Relaxed structures: Fm-3m TiN(100) on I4/mmm In(110)

5 cells of TiN(100) on 4 of In(110), with [031] along [1-11]; the film is strained by −0.2% and −1.2% in the plane and +0.5% along its normal. The learned potential PET-MAD placed the film on the substrate, for up to three pairs of terminations. DFT then relaxed up to 6 Å on each side of the interface, with the rest of the substrate held and the rest of the film rigid, and the same atoms of each slab alone.

The interface (20 In, 30 N and 30 Ti atoms), relaxed in r2SCAN+rVV10:
80
Lattice="6.6451 0 0 -0.0621 6.6448 0 0 0 35.84" pbc="T T F"
In -0.03 3.321 6.527
In 3.293 3.321 6.527
In -0.061 6.644 6.527
In 3.262 6.644 6.527
In 1.647 1.656 8.863
In 4.969 1.656 8.863
In 1.616 4.978 8.863
In 4.938 4.978 8.863
In 0 0 11.197
In 3.322 0 11.197
In -0.031 3.322 11.197
In 3.292 3.322 11.197
In 5.019 1.634 13.584
In 1.724 1.737 13.585
In 4.902 4.988 13.58
In 1.607 5.093 13.584
In -0.006 3.372 15.738
In 0.03 0.048 15.883
In 3.316 3.374 15.885
In 3.353 0.052 16.081
N 3.351 0.064 18.693
N 5.988 1.403 18.716
N 1.988 2.713 18.715
Ti -0.002 3.386 18.743
N 4.653 4.06 18.715
N 0.653 5.37 18.716
Ti 1.338 0.731 18.754
Ti 4 2.07 18.755
Ti 2.641 4.702 18.755
Ti 5.303 6.042 18.753
Ti 3.352 0.064 20.812
N 1.351 0.727 20.785
Ti 5.998 1.397 20.824
N 3.996 2.058 20.785
Ti 1.993 2.723 20.824
N -0.002 3.386 20.794
Ti 4.647 4.05 20.824
N 2.645 4.715 20.785
Ti 0.643 5.376 20.824
N 5.289 6.046 20.785
N 3.352 0.064 22.945
Ti 1.351 0.728 22.907
N 5.997 1.393 22.949
Ti 3.997 2.058 22.907
N 1.998 2.721 22.949
Ti -0.002 3.386 22.913
N 4.643 4.052 22.949
Ti 2.644 4.714 22.906
N 0.645 5.38 22.949
Ti 5.291 6.045 22.907
N 1.354 0.729 25.03
N 4 2.058 25.03
N 0 3.387 25.03
N 2.646 4.716 25.03
N 5.292 6.045 25.03
Ti 3.352 0.065 25.061
Ti 5.997 1.394 25.061
Ti 1.998 2.723 25.061
Ti 4.644 4.052 25.061
Ti 0.644 5.381 25.061
Ti 1.352 0.728 27.146
Ti 3.997 2.057 27.146
Ti -0.002 3.386 27.146
Ti 2.644 4.715 27.146
Ti 5.289 6.043 27.146
N 3.353 0.064 27.166
N 5.999 1.393 27.166
N 1.999 2.721 27.166
N 4.645 4.051 27.166
N 0.646 5.379 27.166
Ti 3.354 0.063 29.153
Ti 6 1.392 29.153
Ti 2 2.721 29.153
Ti 4.646 4.05 29.153
Ti 0.646 5.379 29.153
N 1.355 0.729 29.344
N 4.001 2.058 29.344
N 0.001 3.387 29.344
N 2.647 4.716 29.344
N 5.293 6.045 29.344

The strained slab of Fm-3m TiN(100) alone (30 N and 30 Ti atoms), relaxed in r2SCAN+rVV10:
60
Lattice="6.6451 0 0 -0.0621 6.6448 0 0 0 24" pbc="T T F"
N 3.353 0.065 6.655
N 5.998 1.394 6.655
N 1.999 2.723 6.655
N 4.644 4.052 6.655
N 0.645 5.381 6.655
Ti 1.353 0.729 6.836
Ti 3.999 2.058 6.836
Ti -0.001 3.387 6.836
Ti 2.645 4.716 6.836
Ti 5.29 6.045 6.836
N 1.353 0.729 8.812
N 3.999 2.058 8.812
N -0.001 3.387 8.812
N 2.645 4.717 8.812
N 5.29 6.045 8.812
Ti 3.353 0.065 8.851
Ti 5.999 1.394 8.851
Ti 1.999 2.723 8.851
Ti 4.645 4.052 8.851
Ti 0.645 5.381 8.851
Ti 1.353 0.73 10.904
Ti 3.999 2.059 10.904
Ti 0 3.388 10.903
Ti 2.646 4.716 10.904
Ti 5.291 6.046 10.903
N 3.353 0.065 10.969
N 5.999 1.394 10.969
N 1.999 2.723 10.97
N 4.645 4.052 10.969
N 0.646 5.381 10.97
N 1.355 0.73 13.047
N 4 2.059 13.047
N 0.001 3.388 13.047
N 2.647 4.717 13.047
N 5.292 6.046 13.047
Ti 3.352 0.066 13.078
Ti 5.998 1.395 13.078
Ti 1.998 2.724 13.078
Ti 4.644 4.053 13.078
Ti 0.645 5.382 13.078
N 3.354 0.064 15.183
Ti 1.352 0.728 15.162
N 5.999 1.393 15.183
Ti 3.998 2.057 15.162
N 2 2.722 15.183
Ti -0.001 3.386 15.162
N 4.646 4.051 15.183
Ti 2.644 4.715 15.162
N 0.646 5.38 15.183
Ti 5.29 6.044 15.162
Ti 3.354 0.063 17.17
Ti 6 1.392 17.17
Ti 2.001 2.721 17.17
Ti 4.646 4.05 17.17
Ti 0.647 5.379 17.17
N 1.356 0.73 17.361
N 4.002 2.059 17.361
N 0.002 3.388 17.361
N 2.648 4.717 17.361
N 5.293 6.046 17.361
